Relaxed structures from a DFT study of Mo(CO)6 adsorbed on bare anatase TiO2(101)

They can include metastable forms and reference structures, such as a clean host or a free molecule. Learned potentials proposed many of the starting structures, and made any amorphous part.

A slab (C6MoO102Ti48), relaxed in r2SCAN+rVV10 with the first 36 atoms held:
157
Lattice="11.3252 0 0 0 10.2475 0 0 0 34" pbc="T T F"
O 3.773 1.525 5
O 7.548 1.525 5
O 11.323 1.525 5
O 1.885 6.649 5
O 5.661 6.649 5
O 9.436 6.649 5
O 1.886 3.627 5.66
O 5.661 3.627 5.66
O 9.436 3.627 5.66
O 3.773 8.751 5.66
O 7.548 8.751 5.66
O 11.323 8.751 5.66
Ti 3.774 3.12 5.878
Ti 7.549 3.12 5.878
Ti 11.324 3.12 5.878
Ti 1.886 8.243 5.878
Ti 5.661 8.243 5.878
Ti 9.436 8.243 5.878
Ti 3.773 0.345 6.408
Ti 7.548 0.345 6.408
Ti 11.323 0.345 6.408
O 3.773 5.083 6.402
O 7.548 5.083 6.402
O 11.323 5.083 6.402
Ti 1.885 5.469 6.408
Ti 5.66 5.469 6.408
Ti 9.435 5.469 6.408
O 1.886 10.207 6.402
O 5.661 10.207 6.402
O 9.436 10.207 6.402
O 3.773 2.171 7.378
O 7.549 2.171 7.378
O 11.324 2.171 7.378
O 1.886 7.295 7.378
O 5.661 7.295 7.378
O 9.436 7.295 7.378
O 11.324 10.164 8.449
O 1.886 5.04 8.451
O 5.661 5.039 8.454
O 9.435 5.04 8.451
O 3.774 10.164 8.452
O 7.548 10.164 8.452
Ti 3.775 1.668 9.32
Ti 7.548 1.668 9.32
Ti 11.324 1.671 9.32
Ti 1.886 6.793 9.321
Ti 5.661 6.789 9.322
Ti 9.436 6.793 9.321
O 1.887 2.07 9.37
O 5.661 2.069 9.371
O 9.435 2.07 9.37
O 3.774 7.192 9.371
O 7.548 7.192 9.371
O 11.324 7.193 9.37
O 3.774 3.564 9.945
O 7.548 3.564 9.945
O 11.324 3.565 9.943
O 1.886 8.688 9.942
O 5.661 8.688 9.942
O 9.436 8.688 9.942
Ti 5.661 3.95 9.997
Ti 1.887 3.95 9.99
Ti 9.435 3.95 9.99
Ti 3.774 9.072 9.993
Ti 7.547 9.072 9.993
Ti 11.324 9.075 9.988
O 3.776 0.608 10.845
O 7.546 0.608 10.845
O 11.324 0.61 10.841
O 1.886 5.732 10.844
O 5.661 5.73 10.848
O 9.436 5.732 10.844
O 1.888 3.527 11.959
O 5.661 3.524 11.97
O 9.434 3.527 11.959
O 3.777 8.649 11.961
O 7.545 8.649 11.961
O 11.324 8.655 11.955
Ti 3.775 0.186 12.809
Ti 7.547 0.187 12.808
Ti 11.324 0.192 12.81
Ti 1.887 5.311 12.812
Ti 5.661 5.306 12.818
Ti 9.436 5.311 12.812
O 1.887 0.577 12.856
O 5.661 0.573 12.868
O 9.435 0.577 12.856
O 3.774 5.695 12.863
O 7.548 5.695 12.863
O 11.324 5.698 12.859
O 3.775 2.065 13.445
O 7.547 2.065 13.445
O 11.324 2.069 13.435
O 1.886 7.192 13.432
O 5.661 7.188 13.444
O 9.436 7.192 13.432
Ti 1.888 2.468 13.483
Ti 5.661 2.467 13.502
Ti 9.435 2.468 13.483
Ti 3.774 7.588 13.491
Ti 7.548 7.588 13.491
Ti 11.324 7.595 13.476
O 1.887 4.224 14.35
O 9.435 4.224 14.35
O 3.769 9.345 14.348
O 7.554 9.345 14.348
O 11.324 9.353 14.345
O 5.661 4.221 14.36
O 1.883 1.977 15.431
O 9.44 1.977 15.431
O 3.769 7.094 15.439
O 7.554 7.094 15.439
O 11.324 7.11 15.418
O 5.661 1.975 15.457
Ti 1.887 3.808 16.389
Ti 5.661 3.81 16.405
Ti 9.435 3.808 16.389
O -0.001 4.191 16.386
O 3.774 4.203 16.394
O 7.548 4.203 16.394
Ti 3.775 8.94 16.376
Ti 7.547 8.94 16.376
Ti 11.324 8.933 16.387
O 1.884 9.326 16.381
O 5.661 9.333 16.369
O 9.439 9.326 16.381
Ti 1.885 1.032 16.931
Ti 9.438 1.032 16.931
Ti -0.001 6.155 16.911
Ti 5.661 1.03 16.967
Ti 3.766 6.154 16.954
Ti 7.557 6.154 16.954
O 1.876 5.657 17.125
O 9.447 5.657 17.124
O 3.769 0.527 17.157
O 7.554 0.527 17.157
O 11.324 0.524 17.164
O 5.661 5.661 17.152
O 1.888 2.634 17.804
O 5.661 2.643 17.826
O 9.435 2.634 17.804
O 3.78 7.783 17.801
O 7.543 7.783 17.801
O 11.324 7.753 17.796
O 3.672 5.41 19.423
O 7.653 5.41 19.423
O 5.662 9.641 19.398
C 5.662 8.673 20.002
C 4.328 6.03 20.134
C 6.997 6.03 20.134
Mo 5.663 7.041 21.277
C 4.151 7.986 22.328
C 7.173 7.987 22.329
C 5.663 5.53 22.669
O 3.295 8.49 22.886
O 8.028 8.491 22.887
O 5.663 4.703 23.453

A slab (C6MoO102Ti48), relaxed in r2SCAN+rVV10 with the first 36 atoms held:
157
Lattice="11.3252 0 0 0 10.2475 0 0 0 34" pbc="T T F"
O 3.773 1.525 5
O 7.548 1.525 5
O 11.323 1.525 5
O 1.885 6.649 5
O 5.661 6.649 5
O 9.436 6.649 5
O 1.886 3.627 5.66
O 5.661 3.627 5.66
O 9.436 3.627 5.66
O 3.773 8.751 5.66
O 7.548 8.751 5.66
O 11.323 8.751 5.66
Ti 3.774 3.12 5.878
Ti 7.549 3.12 5.878
Ti 11.324 3.12 5.878
Ti 1.886 8.243 5.878
Ti 5.661 8.243 5.878
Ti 9.436 8.243 5.878
Ti 3.773 0.345 6.408
Ti 7.548 0.345 6.408
Ti 11.323 0.345 6.408
O 3.773 5.083 6.402
O 7.548 5.083 6.402
O 11.323 5.083 6.402
Ti 1.885 5.469 6.408
Ti 5.66 5.469 6.408
Ti 9.435 5.469 6.408
O 1.886 10.207 6.402
O 5.661 10.207 6.402
O 9.436 10.207 6.402
O 3.773 2.171 7.378
O 7.549 2.171 7.378
O 11.324 2.171 7.378
O 1.886 7.295 7.378
O 5.661 7.295 7.378
O 9.436 7.295 7.378
O 3.773 10.166 8.45
O 7.549 10.166 8.45
O 11.323 10.166 8.45
O 1.886 5.037 8.455
O 5.66 5.037 8.455
O 9.436 5.039 8.451
Ti -0.001 1.672 9.32
Ti 3.773 1.672 9.319
Ti 7.548 1.672 9.32
Ti 1.885 6.788 9.322
Ti 5.661 6.788 9.322
Ti 9.436 6.793 9.322
O 1.886 2.071 9.371
O 5.66 2.071 9.371
O 9.436 2.072 9.37
O 3.773 7.19 9.371
O 7.548 7.191 9.37
O 11.324 7.191 9.37
O -0.001 3.565 9.949
O 7.548 3.565 9.949
O 1.886 8.688 9.936
O 5.661 8.688 9.937
O 9.436 8.689 9.939
O 3.773 3.564 9.951
Ti 1.886 3.95 10.001
Ti 5.661 3.95 10.001
Ti 9.436 3.952 9.992
Ti 0 9.073 9.986
Ti 3.773 9.07 9.986
Ti 7.547 9.073 9.986
O 0.001 0.61 10.842
O 3.774 0.61 10.844
O 7.546 0.61 10.842
O 1.885 5.73 10.848
O 5.662 5.73 10.848
O 9.436 5.733 10.844
O 3.773 8.652 11.949
O 1.888 3.522 11.976
O 5.659 3.522 11.976
O 9.436 3.529 11.963
O 0.001 8.654 11.952
O 7.546 8.654 11.952
Ti 0 0.194 12.806
Ti 3.773 0.195 12.799
Ti 7.547 0.194 12.806
Ti 1.885 5.302 12.82
Ti 5.662 5.302 12.82
Ti 9.436 5.312 12.816
O 1.887 0.578 12.866
O 5.66 0.578 12.866
O 9.436 0.583 12.853
O -0.001 5.694 12.861
O 3.774 5.692 12.859
O 7.548 5.694 12.861
O 0 2.068 13.447
O 7.547 2.068 13.448
O 1.885 7.191 13.428
O 5.662 7.191 13.428
O 9.436 7.193 13.425
O 3.774 2.063 13.459
Ti 1.886 2.468 13.515
Ti 5.661 2.468 13.515
Ti 9.436 2.471 13.486
Ti 0 7.592 13.473
Ti 3.774 7.585 13.468
Ti 7.547 7.592 13.473
O 3.774 9.342 14.333
O 7.556 9.346 14.339
O 11.316 9.346 14.339
O 1.887 4.227 14.366
O 5.66 4.227 14.365
O 9.436 4.232 14.356
O 9.436 1.99 15.426
O 3.774 7.09 15.416
O 7.55 7.1 15.423
O 11.322 7.1 15.423
O 1.883 1.98 15.467
O 5.664 1.98 15.466
Ti 3.774 8.959 16.34
Ti 1.889 3.804 16.415
Ti 5.658 3.805 16.415
Ti 9.436 3.813 16.4
O 0.001 4.202 16.405
O 3.774 4.206 16.409
O 7.547 4.202 16.405
Ti 0 8.937 16.373
Ti 7.547 8.937 16.372
O 1.883 9.336 16.353
O 5.665 9.336 16.352
O 9.436 9.315 16.376
Ti 9.436 1.031 16.917
Ti 0.002 6.162 16.927
Ti 3.774 6.171 16.931
Ti 7.546 6.162 16.927
Ti 1.877 1.026 16.982
Ti 5.671 1.026 16.982
O 3.774 0.526 17.143
O 7.563 0.53 17.126
O 11.31 0.53 17.127
O 1.888 5.663 17.162
O 5.66 5.663 17.161
O 9.436 5.658 17.158
O 1.888 2.643 17.834
O 5.66 2.644 17.834
O 9.436 2.629 17.803
O 0.015 7.767 17.797
O 3.774 7.801 17.774
O 7.532 7.767 17.797
O 1.792 10.151 19.254
O 5.759 10.154 19.252
O 3.78 5.972 20
C 2.445 9.627 20.04
C 5.108 9.629 20.038
C 3.779 7.015 20.462
Mo 3.778 8.868 21.372
C 3.777 0.425 22.353
C 2.277 8.213 22.635
C 5.285 8.217 22.631
O 3.776 1.423 22.905
O 1.429 7.871 23.314
O 6.136 7.879 23.307

A slab (C6MoO102Ti48), relaxed in r2SCAN+rVV10 with the first 36 atoms held:
157
Lattice="11.3252 0 0 0 10.2475 0 0 0 34" pbc="T T F"
O 3.773 1.525 5
O 7.548 1.525 5
O 11.323 1.525 5
O 1.885 6.649 5
O 5.661 6.649 5
O 9.436 6.649 5
O 1.886 3.627 5.66
O 5.661 3.627 5.66
O 9.436 3.627 5.66
O 3.773 8.751 5.66
O 7.548 8.751 5.66
O 11.323 8.751 5.66
Ti 3.774 3.12 5.878
Ti 7.549 3.12 5.878
Ti 11.324 3.12 5.878
Ti 1.886 8.243 5.878
Ti 5.661 8.243 5.878
Ti 9.436 8.243 5.878
Ti 3.773 0.345 6.408
Ti 7.548 0.345 6.408
Ti 11.323 0.345 6.408
O 3.773 5.083 6.402
O 7.548 5.083 6.402
O 11.323 5.083 6.402
Ti 1.885 5.469 6.408
Ti 5.66 5.469 6.408
Ti 9.435 5.469 6.408
O 1.886 10.207 6.402
O 5.661 10.207 6.402
O 9.436 10.207 6.402
O 3.773 2.171 7.378
O 7.549 2.171 7.378
O 11.324 2.171 7.378
O 1.886 7.295 7.378
O 5.661 7.295 7.378
O 9.436 7.295 7.378
O 3.773 10.165 8.449
O 7.548 10.166 8.45
O 11.323 10.165 8.45
O 1.885 5.038 8.451
O 5.661 5.037 8.455
O 9.435 5.037 8.455
Ti 3.773 1.671 9.32
Ti 7.548 1.671 9.319
Ti 11.323 1.671 9.32
Ti 1.886 6.792 9.322
Ti 5.66 6.787 9.322
Ti 9.436 6.787 9.322
O 1.885 2.071 9.371
O 5.661 2.071 9.371
O 9.435 2.071 9.371
O 3.773 7.191 9.37
O 7.548 7.189 9.371
O 11.323 7.191 9.37
O 3.773 3.564 9.949
O 11.323 3.564 9.949
O 1.885 8.688 9.938
O 5.661 8.688 9.936
O 9.436 8.687 9.936
O 7.548 3.564 9.951
Ti 5.661 3.949 10.001
Ti 9.435 3.95 10.001
Ti 1.885 3.952 9.992
Ti 3.774 9.073 9.986
Ti 7.548 9.07 9.986
Ti 11.322 9.073 9.986
O 3.775 0.61 10.842
O 7.548 0.61 10.843
O 11.32 0.61 10.842
O 1.885 5.732 10.844
O 5.659 5.729 10.848
O 9.437 5.729 10.848
O 7.548 8.651 11.948
O 1.885 3.528 11.963
O 5.662 3.521 11.976
O 9.434 3.521 11.976
O 3.775 8.653 11.952
O 11.321 8.653 11.952
Ti 3.774 0.192 12.806
Ti 7.548 0.194 12.798
Ti 11.321 0.192 12.806
Ti 1.885 5.31 12.816
Ti 5.659 5.3 12.82
Ti 9.437 5.3 12.82
O 1.885 0.582 12.853
O 5.661 0.577 12.865
O 9.435 0.577 12.866
O 3.773 5.692 12.861
O 7.548 5.69 12.858
O 11.322 5.692 12.862
O 3.774 2.066 13.448
O 11.321 2.066 13.448
O 1.885 7.192 13.424
O 5.66 7.19 13.427
O 9.436 7.19 13.427
O 7.548 2.062 13.459
Ti 1.885 2.469 13.487
Ti 5.66 2.466 13.515
Ti 9.435 2.466 13.515
Ti 3.774 7.591 13.473
Ti 7.548 7.582 13.467
Ti 11.322 7.591 13.473
O 0.005 9.345 14.339
O 3.764 9.345 14.339
O 7.548 9.34 14.332
O 1.885 4.23 14.356
O 5.661 4.225 14.366
O 9.434 4.225 14.366
O 1.884 1.987 15.427
O -0.001 7.098 15.422
O 3.77 7.098 15.422
O 7.548 7.088 15.414
O 5.657 1.977 15.467
O 9.438 1.977 15.467
Ti 7.547 8.957 16.337
Ti 1.885 3.81 16.4
Ti 5.663 3.802 16.415
Ti 9.432 3.802 16.416
O 3.774 4.199 16.405
O 7.547 4.203 16.409
O 11.32 4.199 16.406
Ti 3.774 8.935 16.372
Ti 11.32 8.935 16.373
O 1.884 9.313 16.376
O 5.656 9.335 16.351
O 9.438 9.334 16.351
Ti 1.884 1.028 16.918
Ti 3.775 6.159 16.926
Ti 7.547 6.168 16.93
Ti 11.32 6.159 16.926
Ti 5.65 1.023 16.982
Ti 9.444 1.023 16.982
O 0.01 0.526 17.131
O 3.758 0.527 17.128
O 7.547 0.524 17.143
O 1.885 5.656 17.157
O 5.661 5.661 17.159
O 9.433 5.661 17.16
O 1.885 2.626 17.804
O 5.661 2.641 17.834
O 9.433 2.64 17.834
O 3.789 7.764 17.796
O 7.547 7.8 17.77
O 11.305 7.764 17.797
O 5.566 10.134 19.254
O 9.517 10.121 19.268
O 7.532 5.923 19.939
C 6.208 9.587 20.034
C 8.867 9.582 20.045
C 7.532 6.96 20.418
Mo 7.529 8.795 21.36
C 7.522 0.328 22.384
C 6.013 8.113 22.59
C 9.021 8.11 22.617
O 7.516 1.311 22.962
O 5.156 7.754 23.248
O 9.864 7.75 23.294
